Relaxed point defects in BaGaBO3F2 (P63/m)

Each is one defect in a periodic cell, named by the atoms that it adds and removes. Nearby atoms may have rearranged, and its site needn't be the most stable one. Unless it was free, the lattice is the bulk crystal's, which may come from another functional.

Cu in place of one B atom (B7Ba8CuF16Ga8O24, charge +4, atomic moments summing to 1.8 μB), loosely relaxed in r2SCAN:
64
Lattice="0 0 9.5788 9.7883 0 0 4.8942 8.4769 0" pbc="T T T"
F 12.191 7.214 0.52
F 4.994 2.819 0.613
F 9.868 2.974 0.722
F 7.095 7.048 0.72
O 6.364 0.491 2.164
O 8.684 1.076 2.305
B 7.402 1.436 2.294
O 9.157 7.137 2.348
Cu 3.454 0.458 2.374
O 1.57 0.843 2.353
O 2.215 1.975 2.391
O 7.125 2.767 2.412
Ga 9.146 3 2.386
O 3.798 4.454 2.388
O 8.767 4.883 2.405
O 5.992 5.115 2.4
B 4.653 5.528 2.394
O 11.062 5.594 2.392
B 9.759 5.877 2.377
Ga 7.385 6.311 2.381
O 4.303 6.831 2.399
Ga 12.252 7.007 2.376
Ga 5.225 3.177 2.454
O 5.15 1.161 2.682
F 9.867 2.917 4.046
F 7.126 7.076 4.034
F 12.132 7.316 4.205
F 4.955 3.017 4.314
Ba 14.637 8.472 4.827
Ba 12.217 4.237 4.865
Ba 7.287 4.266 5.058
Ba 9.825 8.444 5.117
F 2.459 1.375 5.195
F 7.375 1.478 5.212
F 4.826 5.706 5.216
F 9.745 5.668 5.245
Ga 2.41 1.416 7.185
Ga 7.386 1.426 7.176
O 5.531 1.629 7.192
O 10.358 1.591 7.177
B 4.875 2.841 7.176
B 9.795 2.838 7.192
O 3.511 2.903 7.182
O 8.424 2.962 7.188
O 5.617 3.997 7.173
O 10.573 3.962 7.205
Ga 9.775 5.629 7.22
Ga 4.832 5.686 7.175
O 7.92 5.844 7.196
O 12.782 5.817 7.189
B 7.307 7.074 7.199
B 12.212 7.056 7.199
O 5.945 7.171 7.182
O 10.84 7.153 7.228
O 8.082 8.206 7.212
O 12.982 8.191 7.17
F 4.84 5.651 9.146
F 2.451 1.391 9.176
F 7.391 1.463 9.151
F 9.713 5.668 9.177
Ba 4.958 0.023 9.313
Ba 7.25 4.238 9.315
Ba 2.443 4.222 9.511
Ba 14.652 8.457 9.499

Cu in place of one B atom (B7Ba8CuF16Ga8O24, charge -4), loosely relaxed in r2SCAN:
64
Lattice="0 0 9.5788 9.7883 0 0 4.8942 8.4769 0" pbc="T T T"
Ba 9.748 0.062 0.041
Ba 2.418 4.166 0.071
F 4.872 2.921 0.373
F 9.676 2.895 0.354
F 7.371 7.011 0.366
F 12.248 7.025 0.417
O 1.399 0.143 2.394
O 6.697 0.252 2.406
O 4.382 0.992 2.39
B 7.362 1.448 2.398
O 8.734 1.377 2.395
Cu 2.703 1.689 2.394
O 6.746 2.679 2.409
Ga 4.865 2.757 2.396
Ga 9.695 2.926 2.389
O 11.436 3.15 2.393
O 4.13 4.503 2.398
O 8.902 4.6 2.394
O 6.259 5.537 2.39
B 4.9 5.629 2.393
B 9.696 5.72 2.392
O 11.064 5.654 2.39
O 4.269 6.847 2.392
O 9.108 6.939 2.393
Ga 12.24 7.043 2.396
Ga 7.264 7.133 2.388
F 4.868 2.908 4.42
F 9.677 2.892 4.424
F 7.371 7.008 4.412
F 12.248 7.01 4.374
Ba 9.75 0.055 4.744
Ba 2.42 4.167 4.716
Ba 5 0.06 4.795
F 7.29 1.501 4.848
Ba 7.269 4.221 4.855
F 2.391 1.373 5.231
F 4.844 5.724 5.186
F 9.889 5.656 5.204
Ga 7.385 1.232 7.207
Ga 2.4 1.386 7.183
O 10.319 1.576 7.181
O 5.401 1.71 7.181
B 9.717 2.835 7.18
O 3.407 2.934 7.182
B 4.788 2.906 7.181
O 8.382 3.057 7.18
O 10.577 3.898 7.179
O 5.524 4.084 7.182
O 12.612 5.393 7.181
Ga 9.944 5.625 7.182
Ga 4.771 5.811 7.179
O 8.11 5.845 7.18
B 12.354 6.735 7.173
O 6.143 7.131 7.179
B 7.487 7.064 7.18
O 11.034 7.139 7.173
O 13.499 7.456 7.164
O 8.223 8.232 7.181
F 2.391 1.375 9.135
F 4.835 5.732 9.171
F 9.894 5.658 9.159
Ba 7.273 4.235 9.517
Ba 4.996 0.054 9.563
F 7.271 1.531 9.571

Cu in place of one B atom (B7Ba8CuF16Ga8O24, charge -3, atomic moments summing to 0.8 μB), loosely relaxed in r2SCAN:
64
Lattice="0 0 9.5788 9.7883 0 0 4.8942 8.4769 0" pbc="T T T"
Ba 4.954 0.016 0.018
Ba 9.803 0.033 0.085
Ba 12.205 4.193 0.058
F 4.914 2.904 0.37
F 9.658 2.886 0.359
F 7.374 6.999 0.361
F 12.239 7.023 0.421
O 1.419 0.128 2.392
O 6.706 0.249 2.4
O 4.384 0.999 2.392
B 7.379 1.431 2.395
O 8.748 1.362 2.391
Cu 2.706 1.694 2.396
O 6.772 2.662 2.397
Ga 4.881 2.756 2.394
Ga 9.687 2.929 2.394
O 11.434 3.143 2.394
O 4.14 4.493 2.397
O 8.896 4.602 2.393
O 6.267 5.524 2.392
B 4.905 5.622 2.394
O 11.067 5.642 2.389
B 9.702 5.713 2.392
O 4.275 6.838 2.393
O 9.118 6.937 2.393
Ga 12.244 7.033 2.394
Ga 7.276 7.117 2.395
F 4.915 2.898 4.418
F 9.652 2.882 4.427
F 7.374 6.994 4.426
F 12.237 7.013 4.367
Ba 0.02 0.032 4.7
Ba 12.202 4.188 4.728
Ba 4.949 0.014 4.766
Ba 7.289 4.243 4.838
F 7.328 1.411 5.059
F 2.421 1.384 5.233
F 4.829 5.75 5.209
F 9.851 5.659 5.215
Ga 7.353 1.295 7.189
Ga 2.428 1.388 7.182
O 10.352 1.57 7.183
O 5.47 1.709 7.184
B 9.734 2.807 7.183
O 3.458 2.924 7.182
B 4.838 2.914 7.182
O 8.373 2.94 7.183
O 10.533 3.918 7.181
O 5.551 4.093 7.181
O 12.662 5.503 7.182
Ga 9.882 5.642 7.182
Ga 4.763 5.822 7.182
O 8.04 5.826 7.183
B 12.302 6.83 7.18
B 7.436 7.058 7.182
O 6.087 7.156 7.182
O 10.964 7.162 7.179
O 13.362 7.681 7.177
O 8.196 8.21 7.183
F 2.422 1.384 9.133
F 9.852 5.659 9.149
F 4.83 5.751 9.155
F 7.326 1.427 9.323
Ba 7.287 4.244 9.526

Cu in place of one B atom (B7Ba8CuF16Ga8O24, charge -1, atomic moments summing to 1 μB), loosely relaxed in r2SCAN:
64
Lattice="0 0 9.5788 9.7883 0 0 4.8942 8.4769 0" pbc="T T T"
Ba 4.918 0.028 0.038
Ba 4.892 8.455 0.028
Ba 2.435 4.208 0.054
F 5.003 2.936 0.38
F 9.71 2.858 0.377
F 7.354 6.98 0.389
F 12.208 7.058 0.399
O 6.672 0.288 2.377
Cu 2.508 1.266 2.382
O 4.289 1.267 2.383
O 8.796 1.314 2.378
B 7.436 1.421 2.379
O 6.891 2.68 2.382
O 1.778 2.944 2.384
Ga 5.051 2.874 2.392
Ga 9.766 2.897 2.385
O 4.073 4.443 2.386
O 8.944 4.574 2.381
O 6.203 5.429 2.382
B 4.836 5.577 2.38
O 11.09 5.602 2.378
B 9.725 5.698 2.378
O 4.226 6.791 2.374
O 9.125 6.93 2.379
Ga 7.254 6.956 2.383
Ga 12.21 7.053 2.377
O 6.181 8.422 2.385
F 5.001 2.931 4.397
F 9.711 2.855 4.387
F 7.356 6.977 4.373
F 12.212 7.058 4.354
Ba 4.925 0.028 4.727
Ba 2.436 4.214 4.711
Ba 4.884 8.456 4.736
Ba 7.361 4.241 4.816
F 2.461 1.401 5.207
F 7.345 1.387 5.206
F 4.872 5.673 5.209
F 9.813 5.658 5.206
Ga 2.453 1.403 7.173
Ga 7.35 1.395 7.168
O 5.502 1.599 7.173
O 10.394 1.586 7.17
B 4.898 2.833 7.171
B 9.792 2.82 7.17
O 3.527 2.92 7.172
O 8.419 2.913 7.171
O 5.662 3.974 7.171
O 10.558 3.957 7.17
Ga 4.875 5.659 7.169
Ga 9.81 5.659 7.168
O 7.957 5.824 7.169
O 12.815 5.82 7.169
B 7.351 7.058 7.169
B 12.234 7.06 7.169
O 5.983 7.155 7.169
O 10.868 7.181 7.17
O 8.123 8.194 7.169
O 13.018 8.187 7.17
F 2.462 1.399 9.139
F 7.344 1.389 9.13
F 4.87 5.671 9.129
F 9.812 5.658 9.129
Ba 7.364 4.249 9.532

Cu in place of one B atom (B7Ba8CuF16Ga8O24, charge +1, atomic moments summing to 2.8 μB), loosely relaxed in r2SCAN:
64
Lattice="0 0 9.5788 9.7883 0 0 4.8942 8.4769 0" pbc="T T T"
F 4.987 2.898 0.438
F 12.243 7.073 0.428
F 9.721 2.869 0.455
F 7.328 6.99 0.46
O 6.617 0.285 2.395
O 4.164 1.275 2.397
O 8.794 1.26 2.394
Cu 2.411 1.407 2.38
B 7.424 1.384 2.394
O 6.909 2.659 2.394
Ga 5.074 2.911 2.393
Ga 9.594 2.94 2.395
O 11.491 2.981 2.397
O 4.043 4.463 2.395
O 8.928 4.656 2.395
O 6.199 5.376 2.394
B 4.839 5.584 2.395
O 11.148 5.573 2.393
B 9.794 5.725 2.394
O 4.294 6.834 2.394
Ga 7.383 6.776 2.392
O 9.22 6.975 2.393
Ga 12.247 7.061 2.396
O 6.422 8.417 2.386
F 4.988 2.897 4.349
F 9.715 2.867 4.333
F 7.324 6.995 4.323
F 12.242 7.071 4.362
Ba 4.919 0.009 4.813
Ba 12.232 4.281 4.821
Ba 14.64 8.45 4.84
Ba 7.341 4.238 4.882
F 2.432 1.415 5.173
F 7.352 1.394 5.225
F 4.878 5.664 5.225
F 9.795 5.666 5.222
Ga 2.441 1.413 7.181
Ga 7.339 1.407 7.184
O 5.493 1.593 7.184
O 10.386 1.592 7.184
B 4.889 2.824 7.183
B 9.789 2.83 7.183
O 3.518 2.92 7.185
O 8.417 2.921 7.183
O 5.657 3.964 7.182
O 10.555 3.968 7.182
Ga 4.889 5.655 7.183
Ga 9.791 5.668 7.182
O 7.939 5.838 7.183
O 12.825 5.827 7.184
B 7.339 7.073 7.183
B 12.234 7.066 7.183
O 5.969 7.167 7.183
O 10.868 7.182 7.182
O 8.108 8.211 7.183
O 13.018 8.194 7.182
F 7.353 1.394 9.143
F 4.878 5.662 9.141
F 9.797 5.665 9.142
F 2.433 1.413 9.193
Ba 7.341 4.237 9.483
Ba 12.234 4.286 9.545
Ba 14.633 8.446 9.526
Ba 4.926 0.007 9.553

Cu in place of one B atom (B7Ba8CuF16Ga8O24, charge +3, atomic moments summing to 0.9 μB), loosely relaxed in r2SCAN:
64
Lattice="0 0 9.5788 9.7883 0 0 4.8942 8.4769 0" pbc="T T T"
F 12.237 7.024 0.439
F 5.005 2.918 0.474
F 9.543 2.893 0.468
F 7.221 7.197 0.699
O 1.675 1.459 2.06
O 4.387 1.235 2.302
O 11.318 2.733 2.254
Ga 9.2 2.938 2.325
Ga 7.537 6.44 2.334
O 6.579 0.213 2.421
O 8.798 1.104 2.387
B 7.434 1.263 2.39
O 7.043 2.601 2.386
Ga 5.18 2.971 2.397
O 4.004 4.432 2.43
O 8.843 4.765 2.35
B 4.822 5.54 2.43
O 11.177 5.462 2.39
B 9.858 5.732 2.41
O 4.351 6.813 2.384
Ga 12.28 6.98 2.36
O 6.182 5.236 2.462
O 9.31 6.99 2.485
Cu 2.925 0.912 3.264
F 7.056 7.551 3.781
F 9.671 2.931 4.169
F 5.035 2.824 4.322
F 12.273 6.996 4.335
Ba 12.233 4.305 4.852
Ba 14.519 8.436 4.877
Ba 7.314 4.156 4.998
Ba 10.1 8.379 4.967
F 2.404 1.42 5.065
F 4.943 5.669 5.219
F 7.388 1.407 5.265
F 9.737 5.677 5.254
O 10.401 1.588 7.106
B 4.883 2.803 7.149
O 3.514 2.884 7.087
B 7.326 7.079 7.148
O 8.118 8.201 7.065
Ga 2.444 1.393 7.205
O 5.51 1.583 7.2
B 9.801 2.819 7.185
O 8.426 2.904 7.224
O 5.632 3.955 7.174
O 10.554 3.963 7.209
Ga 9.762 5.637 7.239
Ga 4.893 5.665 7.178
O 7.909 5.836 7.185
O 12.835 5.798 7.185
B 12.236 7.028 7.241
O 5.963 7.192 7.18
O 12.996 8.172 7.222
Ga 7.356 1.392 7.264
O 10.869 7.126 7.256
F 2.449 1.405 9.123
F 4.907 5.669 9.137
F 7.33 1.378 9.195
F 9.694 5.667 9.188
Ba 7.255 4.214 9.359
Ba 2.498 4.267 9.504
Ba 14.642 8.44 9.533
Ba 9.815 8.474 9.546

Cu in place of one B atom (B15Ba16CuF32Ga16O48, atomic moments summing to 1.9 μB), loosely relaxed in r2SCAN:
128
Lattice="-7.3413 -4.2385 -9.5788 -7.3413 -4.2385 9.5788 -12.2354 4.2385 0" pbc="T T T"
O -10.565 -3.961 -7.184
O -13.305 -2.933 -7.184
O -8.414 -2.929 -7.184
B -14.673 -2.833 -7.184
B -9.784 -2.834 -7.184
Ga -17.145 -1.554 -7.184
O -15.284 -1.602 -7.184
O -10.361 -1.588 -7.184
Ga -12.211 -1.433 -7.184
O -18.155 -0.007 -7.183
F -9.811 -5.651 -5.217
F -17.1 -1.503 -5.219
F -12.22 -1.428 -5.22
F -7.427 -1.4 -5.218
Ba -12.24 -4.244 -4.777
Ba -19.608 -0.025 -4.79
Ba -14.647 -0.013 -4.793
F -19.598 -2.835 -4.357
F -14.659 -2.838 -4.353
F -9.805 -2.842 -4.357
F -17.128 1.41 -4.412
Ga -12.235 -7.062 -2.357
O -14.084 -6.888 -2.356
B -14.685 -5.652 -2.368
B -9.792 -5.653 -2.371
O -16.055 -5.556 -2.384
O -11.162 -5.548 -2.357
O -18.801 -4.515 -2.395
O -13.914 -4.516 -2.373
O -9.016 -4.52 -2.387
Ga -19.585 -2.829 -2.398
Ga -14.679 -2.821 -2.396
Ga -9.793 -2.833 -2.399
Ga -4.893 -2.824 -2.433
O -21.434 -2.653 -2.38
O -16.53 -2.65 -2.401
O -11.643 -2.648 -2.396
O -6.742 -2.65 -2.432
B -17.131 -1.415 -2.416
B -12.235 -1.41 -2.393
B -7.344 -1.414 -2.421
B -2.451 -1.414 -2.418
O -18.501 -1.317 -2.411
O -13.604 -1.304 -2.388
O -8.714 -1.317 -2.404
O -3.82 -1.309 -2.432
O -16.362 -0.276 -2.428
O -11.46 -0.276 -2.395
O -6.573 -0.278 -2.416
Ga -12.244 1.409 -2.391
O -14.093 1.586 -2.409
F -4.894 -2.818 -0.465
F -17.146 -7.081 -0.433
F -24.469 -2.829 -0.377
F -19.567 -2.825 -0.435
F -14.689 -2.806 -0.431
F -9.79 -2.815 -0.438
F -12.257 1.404 -0.432
F -7.318 1.4 -0.437
Ba -21.985 -4.253 0.003
Ba -17.137 -4.219 -0.014
Ba -12.241 -4.202 0.003
Ba -7.321 -4.222 -0.027
Ba -14.698 0.007 -0.002
Ba -9.786 -0.029 -0.022
Ba -4.899 -0.006 -0.012
Ba -12.269 4.211 0.001
F -19.56 -5.667 0.431
F -14.767 -5.638 0.429
F -9.728 -5.588 0.428
F -17.143 -1.39 0.424
F -12.224 -1.399 0.427
F -7.342 -1.417 0.431
F -2.47 -1.413 0.428
F -9.759 2.736 0.429
Ga -14.791 -5.574 2.395
O -12.945 -5.469 2.396
O -20.278 -3.967 2.395
O -10.549 -3.966 2.395
O -15.515 -3.879 2.395
O -22.723 -3.011 2.396
O -18.143 -2.949 2.395
O -13.344 -2.876 2.394
O -8.417 -2.933 2.395
Cu -24.465 -2.829 2.376
B -19.508 -2.835 2.395
B -14.71 -2.765 2.395
B -9.786 -2.823 2.395
B -4.908 -2.815 2.395
O -20.062 -1.576 2.395
O -10.386 -1.591 2.395
O -5.496 -1.574 2.395
O -15.291 -1.522 2.395
Ga -21.892 -1.359 2.395
Ga -17.139 -1.391 2.395
Ga -12.233 -1.397 2.395
Ga -7.346 -1.413 2.395
Ga -2.471 -1.419 2.395
O -17.921 0.294 2.395
O -13.076 0.252 2.395
O -8.118 0.277 2.395
O -10.917 1.21 2.395
O -15.778 1.312 2.395
B -12.283 1.37 2.395
O -12.868 2.608 2.395
F -9.727 -5.587 4.361
F -17.143 -1.39 4.365
F -12.224 -1.4 4.363
F -7.342 -1.417 4.359
Ba -17.139 -4.219 4.805
Ba -12.241 -4.206 4.786
Ba -7.321 -4.222 4.817
Ba -14.697 0.008 4.792
Ba -9.786 -0.03 4.813
F -19.567 -2.824 5.225
F -14.689 -2.807 5.221
F -9.789 -2.816 5.228
F -4.894 -2.818 5.254
O -9.016 -4.52 7.177
Ga -14.679 -2.821 7.185
Ga -9.793 -2.833 7.189
O -16.53 -2.65 7.191
O -11.643 -2.648 7.186
B -17.131 -1.415 7.206
B -12.235 -1.41 7.182
O -18.501 -1.317 7.201
O -13.604 -1.305 7.178
O -16.362 -0.276 7.218

Ni in place of one B atom (B7Ba8F16Ga8NiO24, charge -1, atomic moments summing to 1.9 μB), loosely relaxed in r2SCAN:
64
Lattice="0 0 9.5788 9.7883 0 0 4.8942 8.4769 0" pbc="T T T"
Ba 4.931 0.015 0.03
Ba 12.21 4.258 0.032
Ba 4.887 8.449 0.034
F 4.973 2.887 0.395
F 9.706 2.869 0.398
F 7.353 6.974 0.398
F 12.238 7.065 0.416
Ni 2.447 1.414 2.109
O 6.675 0.29 2.391
O 4.225 1.215 2.427
O 8.8 1.324 2.39
B 7.435 1.423 2.393
O 6.874 2.675 2.396
Ga 5.022 2.823 2.401
Ga 9.73 2.937 2.405
O 11.523 3.052 2.429
O 4.091 4.436 2.394
O 8.932 4.616 2.395
O 6.225 5.427 2.395
B 4.859 5.568 2.393
O 11.098 5.636 2.388
B 9.737 5.727 2.393
O 4.257 6.791 2.388
Ga 7.279 6.958 2.408
O 9.141 6.958 2.391
Ga 12.238 7.065 2.401
O 6.282 8.45 2.429
F 4.992 2.908 4.402
F 9.671 2.867 4.405
F 7.366 6.942 4.407
F 12.239 7.064 4.372
Ba 0.038 0.004 4.743
Ba 4.876 0.026 4.745
Ba 12.213 4.207 4.744
Ba 7.35 4.239 4.842
F 2.449 1.412 5.225
F 7.34 1.377 5.226
F 4.868 5.667 5.224
F 9.818 5.663 5.224
Ga 2.447 1.413 7.178
Ga 7.348 1.392 7.184
O 5.5 1.599 7.191
O 10.386 1.59 7.188
B 4.896 2.831 7.188
B 9.784 2.823 7.19
O 3.526 2.926 7.186
O 8.411 2.915 7.192
O 5.662 3.973 7.19
O 10.549 3.962 7.192
Ga 4.875 5.655 7.182
Ga 9.802 5.664 7.181
O 7.951 5.827 7.193
O 12.814 5.82 7.19
B 7.345 7.061 7.19
B 12.236 7.063 7.187
O 5.975 7.153 7.193
O 10.869 7.184 7.19
O 8.112 8.199 7.187
O 13.024 8.185 7.189
F 2.448 1.41 9.141
F 7.348 1.38 9.15
F 4.868 5.661 9.149
F 9.811 5.667 9.148
Ba 7.344 4.233 9.539

Ni in place of one B atom (B7Ba8F16Ga8NiO24, charge +1, atomic moments summing to 3.7 μB), loosely relaxed in r2SCAN:
64
Lattice="0 0 9.5788 9.7883 0 0 4.8942 8.4769 0" pbc="T T T"
Ba 2.44 4.223 0.011
F 4.917 2.831 0.448
F 9.755 2.852 0.43
F 7.33 7.059 0.441
F 12.234 7.071 0.378
Ga 12.241 7.068 2.33
O 6.612 0.286 2.37
O 4.081 1.285 2.392
O 8.769 1.289 2.383
B 7.401 1.405 2.378
O 6.859 2.666 2.394
O 1.767 2.924 2.408
Ga 5.031 2.901 2.401
Ga 9.684 2.907 2.385
O 4.076 4.488 2.394
O 8.96 4.607 2.392
O 6.224 5.449 2.391
B 4.86 5.614 2.379
O 11.148 5.581 2.36
B 9.787 5.704 2.373
O 4.285 6.855 2.366
Ga 7.361 6.894 2.382
O 9.209 6.949 2.381
O 1.505 0.035 2.494
Ni 2.434 1.411 2.988
F 9.733 2.841 4.349
F 7.358 7.003 4.342
F 12.235 7.065 4.334
F 4.937 2.861 4.359
Ba 7.347 4.228 4.839
Ba 12.211 4.358 4.814
Ba 9.914 8.427 4.833
Ba 14.552 8.409 4.847
F 2.458 1.403 4.89
F 7.351 1.38 5.24
F 4.868 5.657 5.237
F 9.807 5.675 5.235
O 8.092 8.224 7.049
O 10.418 1.595 7.053
B 4.89 2.807 7.135
B 9.806 2.831 7.131
O 3.513 2.893 7.059
B 7.329 7.076 7.129
Ga 2.447 1.411 7.215
Ga 7.346 1.414 7.21
O 5.495 1.579 7.179
O 8.437 2.917 7.18
O 5.649 3.949 7.181
O 10.57 3.967 7.177
Ga 4.892 5.645 7.208
Ga 9.787 5.654 7.203
O 7.939 5.849 7.178
O 12.831 5.827 7.219
B 12.235 7.064 7.239
O 5.961 7.167 7.174
O 10.867 7.168 7.22
O 13.009 8.199 7.227
F 2.439 1.401 9.128
F 7.338 1.427 9.16
F 4.905 5.645 9.159
F 9.776 5.645 9.154
Ba 7.335 4.243 9.532
Ba 4.893 0.01 9.577
Ba 14.674 8.473 9.577

Ni in place of one B atom (B7Ba8F16Ga8NiO24, charge +3, atomic moments summing to 3.7 μB), loosely relaxed in r2SCAN:
64
Lattice="0 0 9.5788 9.7883 0 0 4.8942 8.4769 0" pbc="T T T"
F 12.246 7.079 0.439
F 4.996 2.853 0.498
F 9.72 2.919 0.504
F 7.351 6.894 0.478
O 6.579 0.312 2.391
O 8.798 1.231 2.393
Ni 2.334 1.416 2.392
B 7.425 1.376 2.392
O 3.994 1.468 2.398
O 6.975 2.68 2.392
O 11.475 2.944 2.398
Ga 9.456 2.977 2.394
Ga 5.158 3.08 2.396
O 3.979 4.522 2.394
O 8.887 4.749 2.397
O 6.152 5.32 2.394
B 4.808 5.619 2.392
O 11.153 5.573 2.39
B 9.814 5.774 2.392
Ga 7.44 6.648 2.389
O 4.318 6.886 2.39
O 9.267 7.036 2.392
Ga 12.247 7.088 2.39
O 6.56 8.386 2.387
F 4.996 2.857 4.293
F 9.718 2.918 4.284
F 7.348 6.898 4.302
F 12.246 7.076 4.342
Ba 12.227 4.296 4.83
Ba 14.647 8.426 4.824
Ba 9.834 8.469 4.804
Ba 7.337 4.214 4.925
F 2.432 1.403 5.208
F 7.361 1.386 5.242
F 4.869 5.649 5.245
F 9.81 5.677 5.247
Ga 2.444 1.413 7.19
Ga 7.351 1.384 7.179
O 5.493 1.584 7.181
O 10.381 1.582 7.187
B 4.89 2.812 7.183
B 9.789 2.816 7.182
O 3.528 2.914 7.186
O 8.425 2.911 7.183
O 5.655 3.949 7.183
O 10.546 3.954 7.18
Ga 4.868 5.643 7.183
Ga 9.807 5.674 7.185
O 7.945 5.823 7.184
O 12.799 5.81 7.183
O 5.982 7.143 7.185
B 7.346 7.054 7.184
B 12.238 7.06 7.182
O 10.879 7.198 7.182
O 8.104 8.193 7.184
O 13.036 8.171 7.181
F 7.36 1.385 9.118
F 4.867 5.643 9.121
F 9.815 5.675 9.12
F 2.432 1.404 9.172
Ba 7.341 4.221 9.447
Ba 12.225 4.291 9.537
Ba 4.864 8.423 9.541
Ba 9.826 8.464 9.563

Ni in place of one B atom (B7Ba8F16Ga8NiO24, charge -3), loosely relaxed in r2SCAN:
64
Lattice="0 0 9.5788 9.7883 0 0 4.8942 8.4769 0" pbc="T T T"
Ba 9.805 0.091 0.076
Ba 2.523 4.25 0.06
Ba 9.734 8.449 0.096
F 10.127 2.891 0.239
Ba 7.388 4.099 0.179
F 7.418 6.873 0.267
F 4.808 2.864 0.422
F 12.305 7.129 0.428
O 8.318 1.94 1.622
B 7.175 1.636 2.264
Ga 10.035 2.689 2.286
O 9.22 4.417 2.345
Ni 2.334 0.924 2.425
O 4.156 1.027 2.375
O 2.205 2.871 2.412
O 4.18 4.615 2.422
O 6.369 5.588 2.412
B 9.906 5.595 2.364
O 11.286 5.598 2.366
B 5.004 5.69 2.408
O 9.256 6.781 2.391
O 4.398 6.929 2.388
Ga 12.346 7.115 2.404
Ga 7.387 7.204 2.365
O 6.765 0.332 2.509
O 0.535 0.89 2.487
Ga 4.501 2.792 2.467
O 6.392 2.713 2.611
F 9.741 2.807 4.359
F 12.302 7.021 4.381
F 4.608 2.862 4.488
F 7.397 6.915 4.568
Ba 7.37 4.214 4.673
Ba 12.153 4.208 4.73
Ba 9.753 8.468 4.661
Ba 4.988 8.444 4.803
F 7.381 1.414 5.17
F 4.904 5.638 5.243
F 9.808 5.637 5.214
F 2.435 1.365 5.288
O 5.443 1.574 7.003
Ga 7.295 1.389 7.1
B 4.874 2.815 7.111
O 10.548 3.94 7.144
O 13.015 8.196 7.131
Ga 2.479 1.379 7.205
O 10.408 1.568 7.206
B 9.792 2.794 7.196
O 3.51 2.934 7.205
O 8.42 2.872 7.213
O 5.675 3.928 7.164
Ga 4.934 5.627 7.202
Ga 9.799 5.637 7.188
O 7.957 5.778 7.203
O 12.872 5.826 7.213
B 7.373 7.021 7.204
O 6.003 7.137 7.209
O 10.893 7.137 7.158
B 12.26 7.053 7.167
O 8.147 8.154 7.196
F 7.107 1.346 9
F 2.511 1.341 9.117
F 9.875 5.646 9.135
F 4.936 5.623 9.154

Ni in place of one B atom (B7Ba8F16Ga8NiO24, charge -2, atomic moments summing to 1 μB), loosely relaxed in r2SCAN:
64
Lattice="0 0 9.5788 9.7883 0 0 4.8942 8.4769 0" pbc="T T T"
Ba 9.755 0.056 0.006
Ba 2.52 4.272 0.018
Ba 9.775 8.44 0.048
Ba 7.386 4.107 0.185
F 10.12 2.862 0.273
F 7.385 6.968 0.331
F 4.779 2.845 0.448
F 12.29 7.125 0.421
O 8.386 1.875 1.719
B 7.189 1.611 2.29
Ga 10.052 2.704 2.306
O 9.208 4.424 2.343
Ni 2.373 0.953 2.395
O 4.134 1.03 2.383
O 2.21 2.907 2.399
O 4.177 4.634 2.427
O 6.36 5.61 2.408
B 9.903 5.6 2.361
O 11.28 5.593 2.37
B 4.993 5.713 2.405
O 9.264 6.799 2.384
O 4.392 6.953 2.382
Ga 12.338 7.107 2.4
Ga 7.414 7.17 2.374
O 6.732 0.317 2.504
O 0.645 0.844 2.497
Ga 4.523 2.813 2.46
O 6.411 2.71 2.583
F 9.752 2.772 4.318
F 12.296 7.024 4.382
F 4.596 2.836 4.459
F 7.385 7.002 4.454
Ba 7.363 4.219 4.681
Ba 9.813 8.464 4.702
Ba 12.16 4.233 4.767
Ba 4.913 8.426 4.853
F 7.376 1.427 5.176
F 4.933 5.633 5.235
F 9.778 5.638 5.209
F 2.416 1.334 5.259
O 5.445 1.558 7.035
Ga 7.296 1.408 7.116
B 4.868 2.8 7.121
O 10.553 3.942 7.144
Ga 2.473 1.365 7.195
O 10.406 1.567 7.202
B 9.796 2.798 7.196
O 3.503 2.912 7.199
O 8.425 2.883 7.214
O 5.669 3.913 7.163
Ga 4.942 5.617 7.201
Ga 9.784 5.628 7.187
O 7.94 5.778 7.192
O 12.881 5.83 7.199
B 7.366 7.023 7.196
B 12.256 7.049 7.169
O 5.996 7.147 7.194
O 10.886 7.125 7.16
O 8.151 8.147 7.183
O 12.999 8.206 7.15
F 7.148 1.378 9.037
F 2.497 1.306 9.131
F 9.833 5.644 9.139
F 4.95 5.619 9.152

Ni in place of one B atom (B7Ba8F16Ga8NiO24, atomic moments summing to 2.9 μB), loosely relaxed in r2SCAN:
64
Lattice="0 0 9.5788 9.7883 0 0 4.8942 8.4769 0" pbc="T T T"
Ba 4.924 0.012 0.009
Ba 12.217 4.26 0.005
F 4.99 2.898 0.423
F 9.695 2.875 0.412
F 7.352 6.953 0.427
F 12.237 7.074 0.423
O 6.644 0.295 2.393
O 4.172 1.3 2.398
O 8.798 1.297 2.394
Ni 2.438 1.361 2.382
B 7.431 1.41 2.394
O 6.893 2.673 2.395
Ga 5.058 2.907 2.396
Ga 9.685 2.936 2.389
O 1.73 2.978 2.394
O 4.054 4.469 2.396
O 8.941 4.636 2.395
O 6.201 5.4 2.398
B 4.839 5.591 2.396
O 11.127 5.609 2.393
B 9.77 5.731 2.394
O 4.277 6.831 2.395
Ga 7.326 6.859 2.388
O 9.18 6.971 2.394
Ga 12.241 7.072 2.397
O 6.355 8.438 2.384
F 4.988 2.901 4.368
F 9.694 2.871 4.366
F 7.346 6.964 4.351
F 12.238 7.074 4.369
Ba 4.924 0.017 4.785
Ba 12.218 4.257 4.789
Ba 14.663 8.448 4.801
Ba 7.343 4.233 4.868
F 2.443 1.405 5.203
F 7.344 1.385 5.221
F 4.87 5.664 5.223
F 9.809 5.672 5.217
Ga 2.446 1.409 7.18
Ga 7.341 1.396 7.182
O 5.494 1.593 7.186
O 10.387 1.589 7.188
B 4.89 2.826 7.186
B 9.784 2.824 7.182
O 3.52 2.921 7.191
O 8.412 2.914 7.18
O 5.657 3.966 7.182
O 10.549 3.963 7.181
Ga 4.873 5.651 7.184
Ga 9.803 5.666 7.179
O 7.951 5.827 7.18
O 12.812 5.823 7.183
B 7.344 7.06 7.183
B 12.234 7.064 7.181
O 5.973 7.153 7.181
O 10.868 7.189 7.181
O 8.112 8.198 7.187
O 13.022 8.189 7.18
F 7.346 1.38 9.143
F 4.866 5.659 9.144
F 9.811 5.672 9.141
F 2.444 1.404 9.162
Ba 7.344 4.235 9.503
Ba 4.874 8.441 9.569
